Relaxed point defects in Na2BeSiO4 (Pca21)

Each is one defect in a periodic cell, named by the atoms that it adds and removes. Nearby atoms may have rearranged, and its site needn't be the most stable one. Unless it was free, the lattice is the bulk crystal's, which may come from another functional.

Si in place of one O atom (Be16Na32O63Si17, charge -1, atomic moments summing to 0.4 μB), loosely relaxed in r2SCAN:
128
Lattice="0 -9.7956 0 -9.8379 0 0 0 0 -13.8164" pbc="T T T"
Be -7.192 -2.407 -13.752
Na -4.787 -0.004 -13.814
Be -7.305 -7.261 -13.722
Be -2.273 -2.512 -13.745
O -1.051 -6.676 -13.288
O -0.803 -1.913 -13.332
O -5.751 -3.016 -13.223
O -5.935 -7.933 -13.053
O -3.339 -7.979 -12.727
O -8.403 -6.709 -12.665
Na -7.096 -0.032 -12.467
O -3.199 -2.831 -12.428
O -8.138 -2.104 -12.428
Na -7.477 -4.425 -12.218
Si -0.043 -7.174 -12.083
Na -2.267 -5.04 -12.122
Si -9.719 -2.341 -12.058
Si -4.726 -7.547 -12.007
Si -4.756 -2.557 -11.999
Na -2.427 -0.28 -12.027
O -0.499 -8.739 -11.859
O -4.898 -5.936 -11.719
O -0.111 -3.921 -11.73
O -5.04 -0.981 -11.669
Na -7.015 -6.535 -10.834
O -0.381 -1.475 -10.776
O -0.354 -6.314 -10.728
O -5.072 -3.437 -10.666
O -4.683 -8.344 -10.589
Be -0.127 -9.681 -10.543
Be -4.705 -5.014 -10.343
Be -9.72 -4.8 -10.35
Na -2.265 -2.729 -10.267
Na -2.361 -7.501 -10.212
Na -7.098 -2.149 -10.157
Be -4.719 -0.148 -10.229
Si -7.974 -8.866 -10.13
O -3.144 -5.232 -9.917
O -8.115 -4.578 -9.906
O -3.237 -0.704 -9.769
O -0.995 -9.197 -9.234
O -5.725 -5.483 -9.15
O -0.811 -4.29 -9.093
O -5.644 -0.538 -8.919
Na -9.681 -7.244 -8.604
Si -7.153 -4.89 -8.611
Si -2.238 -4.929 -8.604
Na -9.681 -2.304 -8.559
Si -2.305 -0.105 -8.58
Na -5.039 -7.528 -8.499
Na -4.732 -2.505 -8.525
Si -7.073 -9.693 -8.361
O -6.786 -3.523 -7.796
O -3.049 -8.739 -7.705
O -1.898 -6.264 -7.737
O -2.991 -3.806 -7.693
O -7.822 -5.973 -7.595
O -1.806 -1.322 -7.601
O -7.879 -1.097 -7.556
O -6.654 -8.584 -7.201
Na -9.806 -0.038 -7
Na -9.814 -5.044 -6.936
Na -4.934 -4.8 -6.935
Na -4.819 -9.726 -6.79
Be -2.68 -7.4 -6.83
Be -7.524 -2.454 -6.794
Be -2.585 -2.511 -6.768
Be -7.501 -7.312 -6.657
O -9.008 -7.899 -6.266
O -4.112 -6.768 -6.298
O -8.963 -3.096 -6.296
O -4.021 -1.887 -6.236
O -1.75 -7.743 -5.513
O -1.675 -2.939 -5.498
O -6.607 -2.157 -5.476
Na -7.52 -9.702 -5.258
O -6.636 -6.85 -5.34
Na -2.605 -5.136 -5.204
Na -7.561 -4.723 -5.164
Na -2.546 -0.175 -5.219
Si -0.198 -7.461 -5.083
Si -0.128 -2.592 -5.11
Si -5.049 -2.378 -5.065
Si -5.069 -7.214 -5.041
O -9.708 -0.995 -4.851
O -9.75 -5.877 -4.793
O -4.715 -3.951 -4.798
O -4.757 -8.794 -4.747
O -9.762 -8.333 -3.721
O -4.682 -6.362 -3.695
O -9.646 -3.418 -3.731
O -4.802 -1.5 -3.708
Be -0.151 -0.156 -3.467
Be -5.058 -9.688 -3.43
Be -0.138 -5.006 -3.439
Be -5.021 -4.78 -3.428
Na -2.691 -2.671 -3.417
Na -7.571 -2.308 -3.352
Na -2.666 -7.507 -3.286
Na -7.665 -7.229 -3.341
O -6.617 -9.327 -2.972
O -1.686 -5.326 -2.97
O -6.583 -4.422 -2.989
O -1.705 -0.573 -3.025
O -8.929 -5.491 -2.261
O -8.945 -0.629 -2.274
O -4.044 -9.248 -2.231
O -4.029 -4.242 -2.244
Si -2.617 -0.089 -1.765
Si -7.57 -9.747 -1.726
Si -2.665 -4.957 -1.723
Si -7.521 -4.856 -1.737
Na -0.136 -2.523 -1.653
Na -0.12 -7.352 -1.613
Na -5.081 -7.348 -1.637
Na -5.001 -2.366 -1.584
O -1.831 -8.686 -0.997
O -3.139 -6.297 -0.937
O -6.772 -6.004 -0.853
O -7.991 -8.45 -0.831
O -1.915 -3.875 -0.764
O -7.925 -3.558 -0.823
O -3.01 -1.349 -0.804
O -6.803 -1.056 -0.786
Na -9.8 -4.837 -0.053
Na -0.034 -9.674 -0.049
Be -2.358 -7.429 -0.043
Na -4.895 -5.024 -0.003

Si in place of one Na atom (Be16Na31O64Si17, charge +3), loosely relaxed in r2SCAN:
128
Lattice="0 -9.7956 0 -9.8379 0 0 0 0 -13.8164" pbc="T T T"
Si -0.13 -9.546 -13.588
Be -2.336 -7.164 -13.611
Be -7.11 -2.477 -13.643
Be -7.001 -6.985 -13.49
O -0.87 -6.65 -13.301
O -5.625 -3.053 -13.256
O -0.307 -1.348 -13.259
O -5.823 -7.952 -13.16
O -3.211 -7.757 -12.471
O -8.134 -6.759 -12.463
O -3.132 -2.828 -12.366
O -7.875 -2.159 -12.21
O -0.073 -8.773 -12.119
Si -9.679 -7.078 -12.118
Na -2.666 -0.293 -12.073
Na -7.057 -9.735 -12.019
Si -4.758 -7.457 -11.991
Si -4.729 -2.548 -11.991
Na -2.243 -4.943 -11.906
Na -7.141 -4.537 -11.948
Si -9.46 -2.241 -11.937
O -5.071 -5.873 -11.777
O -0.173 -3.761 -11.806
O -4.951 -0.943 -11.769
O -0.235 -6.371 -10.73
O -5.071 -3.407 -10.653
O -5.008 -8.298 -10.63
O -0.077 -1.414 -10.622
Be -4.829 -5.02 -10.35
Be -9.755 -4.723 -10.366
Na -7.149 -7.164 -10.257
Be -4.78 -0.107 -10.333
Be -9.663 -9.735 -10.151
Na -2.348 -7.494 -10.182
Na -2.194 -2.537 -10.182
Na -7.104 -2.35 -10.013
O -8.2 -9.204 -9.904
O -3.321 -5.421 -9.875
O -8.254 -4.416 -9.861
O -3.265 -0.495 -9.851
O -0.996 -4.302 -9.251
O -0.945 -9.155 -9.232
O -5.911 -5.501 -9.228
O -5.865 -0.552 -9.227
Si -7.234 -9.685 -8.649
Si -2.376 -4.94 -8.639
Si -7.268 -4.836 -8.618
Si -2.313 -0.049 -8.611
Na -4.835 -7.347 -8.503
Na -9.764 -7.244 -8.526
Na -9.725 -2.498 -8.483
Na -4.783 -2.402 -8.524
O -3.119 -3.769 -7.785
O -6.8 -3.5 -7.798
O -1.847 -1.355 -7.756
O -8.003 -1.066 -7.824
O -3.042 -8.708 -7.71
O -6.824 -8.405 -7.737
O -1.937 -6.218 -7.723
O -8.003 -5.933 -7.667
Na -0.031 -0.089 -7.011
Na -4.993 -9.617 -6.857
Na -0.133 -4.995 -6.885
Na -4.994 -4.743 -6.918
Be -7.539 -2.36 -6.878
Be -2.671 -7.374 -6.816
Be -7.595 -7.292 -6.81
Be -2.633 -2.505 -6.846
O -9.02 -7.963 -6.314
O -4.127 -6.767 -6.305
O -8.93 -3.051 -6.322
O -3.979 -1.755 -6.222
O -1.687 -3.051 -5.652
O -6.583 -1.886 -5.639
O -1.741 -7.729 -5.52
O -6.68 -6.924 -5.505
Na -7.621 -4.81 -5.31
Na -2.516 -0.147 -5.278
Na -7.631 -9.623 -5.176
Na -2.677 -5.119 -5.221
Si -0.187 -2.614 -5.187
Si -0.177 -7.497 -5.105
Si -5.128 -7.179 -5.079
Si -5.074 -2.208 -5.095
O -0.078 -0.998 -4.976
O -9.678 -5.931 -4.786
O -4.817 -3.797 -4.788
O -4.866 -8.744 -4.674
O -9.738 -8.396 -3.75
O -4.788 -6.281 -3.757
O -9.706 -3.434 -3.805
O -4.888 -1.377 -3.676
Na -7.571 -2.476 -3.628
Be -0.083 -0.229 -3.562
Na -2.766 -7.469 -3.464
Be -0.108 -5.015 -3.473
Na -2.712 -2.679 -3.536
Na -7.622 -7.146 -3.387
Be -5.057 -4.709 -3.447
Be -5.023 -9.589 -3.319
O -1.64 -5.39 -2.959
O -6.569 -4.362 -2.894
O -1.511 -0.715 -2.826
O -8.659 -0.796 -2.693
O -6.49 -9.039 -2.462
O -3.979 -4.269 -2.258
O -3.748 -9.14 -2.183
O -8.919 -5.464 -2.243
Na -0.279 -7.274 -1.776
Na -5.054 -7.324 -1.692
Si -2.609 -4.96 -1.743
Si -7.533 -4.83 -1.678
Na -5.188 -2.482 -1.707
Na -0.067 -2.475 -1.746
Si -2.492 -0.215 -1.667
Si -7.615 -0.128 -1.681
O -3.026 -6.31 -0.895
O -6.771 -6.03 -0.845
O -1.902 -3.839 -0.753
O -7.923 -3.603 -0.676
O -3.077 -1.403 -0.73
O -6.856 -1.16 -0.711
O -8.654 -9.055 -0.607
O -1.514 -9.082 -0.574
Na -4.962 -0.079 -0.173
Na -4.854 -5.02 -0.078
Na -9.789 -4.713 -0.053
Be -2.617 -2.684 -0.005

Si in place of one Na atom (Be16Na31O64Si17, charge +2, atomic moments summing to 0.6 μB), loosely relaxed in r2SCAN:
128
Lattice="0 -9.7956 0 -9.8379 0 0 0 0 -13.8164" pbc="T T T"
Be -7.245 -7.265 -13.771
Be -2.541 -2.615 -13.787
Be -7.165 -2.421 -13.679
Si -0.152 -9.756 -13.563
Be -2.391 -7.095 -13.586
O -0.939 -6.64 -13.268
O -5.847 -7.939 -13.208
O -5.699 -3.044 -13.233
O -0.678 -1.5 -13.035
O -3.257 -7.789 -12.508
O -8.186 -6.778 -12.521
O -3.172 -2.809 -12.377
O -8.018 -2.149 -12.279
Na -7.136 -9.722 -12.161
O -0.093 -8.829 -12.16
Si -9.71 -7.14 -12.139
Na -7.149 -4.664 -12.071
Na -2.672 -0.289 -12.066
Si -4.811 -7.455 -12.037
Si -4.762 -2.549 -11.994
Na -2.301 -4.929 -11.946
Si -9.566 -2.315 -11.862
O -5.028 -5.86 -11.775
O -5.006 -0.95 -11.755
O -0.223 -3.847 -11.734
O -5.045 -8.294 -10.659
O -0.232 -6.457 -10.717
O -5.059 -3.408 -10.642
O -0.031 -1.5 -10.492
Na -7.187 -7.159 -10.324
Be -4.809 -5.024 -10.349
Be -9.75 -4.796 -10.345
Be -4.816 -0.101 -10.343
Na -2.364 -7.509 -10.22
Na -2.234 -2.582 -10.144
Na -7.125 -2.354 -10.082
Be -9.642 -0.016 -10.057
O -8.203 -9.221 -9.871
O -3.29 -5.41 -9.862
O -8.225 -4.491 -9.896
O -3.28 -0.489 -9.859
O -0.945 -9.171 -9.225
O -5.878 -5.514 -9.219
O -0.944 -4.352 -9.192
O -5.863 -0.556 -9.198
Si -7.234 -9.695 -8.619
Si -2.346 -4.964 -8.612
Si -7.243 -4.85 -8.632
Si -2.323 -0.052 -8.62
Na -4.848 -7.367 -8.519
Na -9.751 -7.264 -8.537
Na -4.784 -2.415 -8.525
Na -9.723 -2.522 -8.426
O -3.082 -3.782 -7.764
O -6.803 -3.49 -7.833
O -1.852 -1.36 -7.771
O -8.012 -1.064 -7.784
O -3.053 -8.707 -7.727
O -6.822 -8.42 -7.699
O -1.927 -6.237 -7.688
O -7.963 -5.937 -7.655
Na -0.065 -0.078 -6.964
Na -4.966 -9.626 -6.87
Na -0.081 -5.017 -6.895
Na -4.997 -4.737 -6.928
Be -7.53 -2.374 -6.864
Be -2.685 -7.387 -6.809
Be -7.59 -7.29 -6.785
Be -2.613 -2.488 -6.838
O -9.039 -7.933 -6.312
O -4.143 -6.749 -6.326
O -8.911 -3.074 -6.315
O -3.984 -1.772 -6.263
O -1.653 -2.969 -5.627
O -6.567 -1.914 -5.615
O -1.764 -7.755 -5.518
O -6.685 -6.962 -5.456
Na -2.65 -5.094 -5.264
Na -7.584 -9.591 -5.181
Na -7.628 -4.802 -5.178
Si -0.132 -2.595 -5.162
Si -0.205 -7.478 -5.102
Si -5.109 -7.185 -5.078
Si -5.045 -2.233 -5.105
Na -2.591 -0.14 -5.142
O -9.75 -0.992 -4.93
O -9.75 -5.901 -4.797
O -4.771 -3.817 -4.801
O -4.769 -8.75 -4.731
O -4.768 -6.281 -3.759
O -9.663 -3.418 -3.786
O -9.77 -8.359 -3.744
O -4.786 -1.391 -3.712
Be -0.139 -4.993 -3.46
Na -2.699 -2.715 -3.526
Na -7.564 -2.327 -3.522
Be -0.052 -0.193 -3.523
Be -4.97 -9.599 -3.382
Na -2.716 -7.397 -3.417
Be -5.061 -4.707 -3.448
Na -7.631 -7.206 -3.289
O -1.695 -5.292 -2.98
O -6.601 -4.35 -2.968
O -1.524 -0.76 -2.912
O -6.358 -9.141 -2.643
O -8.696 -0.632 -2.521
O -8.959 -5.448 -2.259
O -3.679 -9.113 -2.216
O -4.024 -4.24 -2.221
Na -0.167 -7.351 -1.674
Na -5.055 -7.338 -1.7
Si -2.634 -4.909 -1.722
Si -7.55 -4.821 -1.729
Na -5.157 -2.409 -1.673
Na -0.038 -2.448 -1.737
Si -2.455 -0.236 -1.713
Si -7.523 -9.726 -1.646
O -3.052 -6.267 -0.887
O -6.804 -6.018 -0.904
O -8.111 -8.429 -0.802
O -7.931 -3.551 -0.763
O -3.089 -1.412 -0.786
O -1.887 -3.82 -0.734
O -6.851 -1.047 -0.667
O -1.442 -9.167 -0.645
Na -4.943 -5.026 -0.098
Na -4.89 -0.036 -0.147
Na -9.764 -4.738 -0.032

Si in place of one Be atom (Be15Na32O64Si17, charge +2), loosely relaxed in r2SCAN:
128
Lattice="0 -9.7956 0 -9.8379 0 0 0 0 -13.8164" pbc="T T T"
Be -2.285 -2.519 -13.753
Be -2.284 -7.397 -13.732
Be -7.183 -7.296 -13.726
Be -7.193 -2.409 -13.717
O -5.738 -7.932 -13.231
O -0.819 -6.775 -13.206
O -5.771 -3.05 -13.199
O -0.841 -1.847 -13.195
O -3.189 -2.892 -12.455
O -3.184 -7.756 -12.419
O -8.098 -6.961 -12.384
O -8.118 -2.013 -12.378
Na -7.03 -9.684 -12.298
Na -2.552 -0.259 -12.302
Na -2.346 -5.094 -12.151
Na -7.167 -4.759 -12.161
Si -9.662 -2.388 -12.065
Si -4.744 -7.453 -12.024
Si -9.654 -7.173 -12.014
Si -4.735 -2.573 -12.032
O -4.964 -0.965 -11.78
O -0.114 -8.839 -11.725
O -5.031 -5.871 -11.728
O -0.129 -3.934 -11.72
O -5.044 -8.318 -10.659
O -0.143 -6.427 -10.615
O -5.01 -3.394 -10.643
O -0.128 -1.474 -10.638
Si -9.686 -9.691 -10.372
Be -4.761 -0.114 -10.395
Na -7.083 -7.141 -10.265
Be -4.776 -5.006 -10.347
Be -9.701 -4.791 -10.324
Na -2.342 -2.695 -10.265
Na -7.079 -2.38 -10.253
Na -2.362 -7.472 -10.248
O -8.154 -9.353 -9.946
O -3.241 -5.371 -9.868
O -8.166 -4.43 -9.89
O -3.185 -0.463 -9.929
O -0.851 -9.21 -9.186
O -5.824 -5.471 -9.168
O -0.903 -4.324 -9.167
O -5.817 -0.608 -9.218
Si -7.172 -9.767 -8.615
Si -2.302 -4.953 -8.605
Si -7.221 -4.834 -8.618
Si -2.327 -0.086 -8.616
Na -4.799 -7.347 -8.524
Na -4.82 -2.503 -8.494
Na -9.776 -7.188 -8.435
Na -9.71 -2.527 -8.443
O -3.01 -8.7 -7.771
O -6.828 -8.423 -7.8
O -6.818 -3.51 -7.752
O -1.846 -1.361 -7.757
O -8.011 -1.083 -7.802
O -1.899 -6.252 -7.704
O -7.97 -5.958 -7.707
O -3.041 -3.802 -7.72
Na -4.947 -9.641 -6.89
Na -0.065 -4.992 -6.87
Na -4.973 -4.792 -6.925
Be -2.644 -7.383 -6.791
Be -7.581 -7.29 -6.82
Be -2.635 -2.5 -6.802
Be -7.558 -2.395 -6.816
Na -0.042 -0.145 -6.838
O -9.01 -7.953 -6.333
O -4.088 -6.768 -6.313
O -8.977 -3.038 -6.294
O -4.049 -1.819 -6.311
O -6.617 -1.936 -5.579
O -1.717 -7.805 -5.525
O -6.652 -6.948 -5.536
O -1.703 -2.873 -5.528
Na -2.681 -5.053 -5.156
Na -7.57 -4.743 -5.154
Na -7.563 -9.571 -5.099
Si -0.163 -7.489 -5.104
Si -5.098 -7.216 -5.099
Si -0.153 -2.586 -5.085
Si -5.082 -2.287 -5.119
Na -2.666 -0.182 -5.092
O -4.804 -8.795 -4.801
O -9.712 -5.91 -4.81
O -4.842 -3.879 -4.835
O -9.69 -1.01 -4.786
O -9.673 -8.35 -3.754
O -4.805 -6.338 -3.754
O -9.69 -3.454 -3.74
O -4.78 -1.451 -3.745
Be -5.052 -9.652 -3.43
Na -2.707 -7.492 -3.375
Be -0.135 -5.046 -3.438
Be -5.073 -4.74 -3.445
Na -2.69 -2.608 -3.352
Na -7.604 -2.268 -3.396
Be -0.12 -0.141 -3.429
Na -7.607 -7.167 -3.344
O -1.675 -5.41 -2.966
O -6.582 -9.288 -2.919
O -6.601 -4.37 -2.928
O -1.657 -0.504 -2.944
O -3.993 -9.183 -2.264
O -4.006 -4.298 -2.273
O -8.933 -5.494 -2.244
O -8.921 -0.599 -2.24
Si -7.542 -9.733 -1.686
Na -0.129 -7.393 -1.663
Na -5.044 -7.279 -1.651
Si -2.621 -4.956 -1.722
Si -7.554 -4.824 -1.689
Na -0.123 -2.495 -1.667
Si -2.615 -0.056 -1.711
Na -5.06 -2.425 -1.643
O -1.877 -8.724 -0.785
O -7.965 -8.442 -0.771
O -3.025 -6.241 -0.792
O -6.812 -5.958 -0.772
O -1.865 -3.811 -0.83
O -7.984 -3.536 -0.767
O -3.038 -1.344 -0.791
O -6.806 -1.063 -0.754
Na -9.811 -9.709 -0.094
Na -4.878 -4.994 -0.054
Na -9.822 -4.814 -0.079
Na -4.881 -0.076 -0.136

Si in place of one Be atom (Be15Na32O64Si17, charge +1, atomic moments summing to 0.4 μB), loosely relaxed in r2SCAN:
128
Lattice="0 -9.7956 0 -9.8379 0 0 0 0 -13.8164" pbc="T T T"
Be -2.284 -2.524 -13.76
Be -2.283 -7.397 -13.74
Be -7.19 -7.286 -13.735
Be -7.195 -2.41 -13.725
O -5.749 -7.928 -13.236
O -0.827 -6.767 -13.22
O -5.771 -3.049 -13.21
O -0.84 -1.863 -13.221
O -3.196 -2.909 -12.472
O -3.196 -7.756 -12.442
O -8.109 -6.92 -12.412
O -8.121 -2.038 -12.396
Na -7.043 -9.687 -12.285
Na -2.538 -0.256 -12.279
Na -2.336 -5.105 -12.129
Na -7.177 -4.737 -12.135
Si -9.669 -2.392 -12.07
Si -4.75 -7.456 -12.028
Si -9.659 -7.161 -12.02
Si -4.737 -2.576 -12.036
O -4.963 -0.97 -11.781
O -0.121 -8.823 -11.729
O -5.033 -5.873 -11.728
O -0.14 -3.941 -11.725
O -5.042 -8.32 -10.664
O -0.158 -6.407 -10.625
O -5.015 -3.401 -10.65
O -0.155 -1.484 -10.649
Si -9.686 -9.692 -10.372
Be -4.769 -0.118 -10.388
Na -2.356 -7.481 -10.262
Na -7.092 -7.138 -10.281
Be -4.78 -5.011 -10.345
Be -9.708 -4.785 -10.326
Na -2.337 -2.689 -10.267
Na -7.088 -2.374 -10.251
O -8.155 -9.313 -9.923
O -3.248 -5.378 -9.858
O -8.174 -4.431 -9.871
O -3.208 -0.476 -9.907
O -0.865 -9.206 -9.18
O -5.826 -5.474 -9.165
O -0.907 -4.323 -9.158
O -5.821 -0.602 -9.21
Si -7.175 -9.754 -8.601
Si -2.305 -4.955 -8.599
Si -7.22 -4.834 -8.608
Si -2.334 -0.086 -8.607
Na -4.798 -7.358 -8.528
Na -9.708 -2.512 -8.456
Na -4.811 -2.497 -8.502
Na -9.768 -7.188 -8.445
O -6.807 -8.421 -7.767
O -7.991 -1.075 -7.765
O -3.016 -8.703 -7.747
O -1.898 -6.246 -7.688
O -7.962 -5.949 -7.679
O -3.043 -3.807 -7.706
O -6.808 -3.513 -7.738
O -1.851 -1.358 -7.736
Na -4.947 -9.652 -6.888
Na -0.065 -4.988 -6.872
Na -4.972 -4.796 -6.929
Na -0.037 -0.131 -6.855
Be -2.644 -7.384 -6.787
Be -7.573 -7.291 -6.81
Be -2.634 -2.499 -6.799
Be -7.552 -2.394 -6.81
O -9.005 -7.947 -6.319
O -4.087 -6.764 -6.302
O -8.975 -3.039 -6.29
O -4.048 -1.825 -6.297
O -6.618 -1.958 -5.555
O -1.72 -7.791 -5.511
O -6.651 -6.949 -5.516
O -1.701 -2.878 -5.522
Na -2.674 -5.058 -5.163
Na -7.565 -4.744 -5.17
Na -7.557 -9.58 -5.116
Si -0.163 -7.483 -5.099
Si -5.095 -7.222 -5.094
Si -0.152 -2.582 -5.085
Si -5.079 -2.299 -5.11
Na -2.654 -0.177 -5.111
O -4.795 -8.801 -4.799
O -9.708 -5.903 -4.809
O -4.828 -3.891 -4.832
O -9.694 -1.004 -4.791
O -9.679 -8.343 -3.746
O -4.799 -6.348 -3.747
O -9.693 -3.448 -3.736
O -4.777 -1.462 -3.737
Be -5.049 -9.661 -3.431
Na -2.706 -7.495 -3.369
Be -0.134 -5.042 -3.44
Be -5.068 -4.75 -3.448
Na -7.605 -2.272 -3.394
Be -0.121 -0.137 -3.432
Na -7.607 -7.176 -3.342
Na -2.682 -2.61 -3.349
O -1.677 -5.409 -2.975
O -6.599 -4.378 -2.95
O -1.66 -0.504 -2.953
O -6.581 -9.296 -2.932
O -3.995 -9.188 -2.265
O -8.931 -5.495 -2.251
O -4.008 -4.299 -2.277
O -8.921 -0.598 -2.247
Si -7.541 -9.73 -1.693
Na -0.127 -7.388 -1.655
Si -2.622 -4.958 -1.73
Si -7.548 -4.826 -1.704
Na -0.118 -2.492 -1.663
Si -2.613 -0.058 -1.715
Na -5.042 -7.288 -1.648
Na -5.058 -2.427 -1.639
O -1.873 -8.722 -0.8
O -7.963 -8.428 -0.797
O -3.029 -6.247 -0.811
O -6.798 -5.957 -0.795
O -1.864 -3.812 -0.848
O -7.973 -3.531 -0.798
O -3.039 -1.349 -0.802
O -6.804 -1.062 -0.766
Na -9.807 -9.707 -0.082
Na -9.813 -4.807 -0.079
Na -4.88 -0.076 -0.127
Na -4.871 -4.996 -0.045
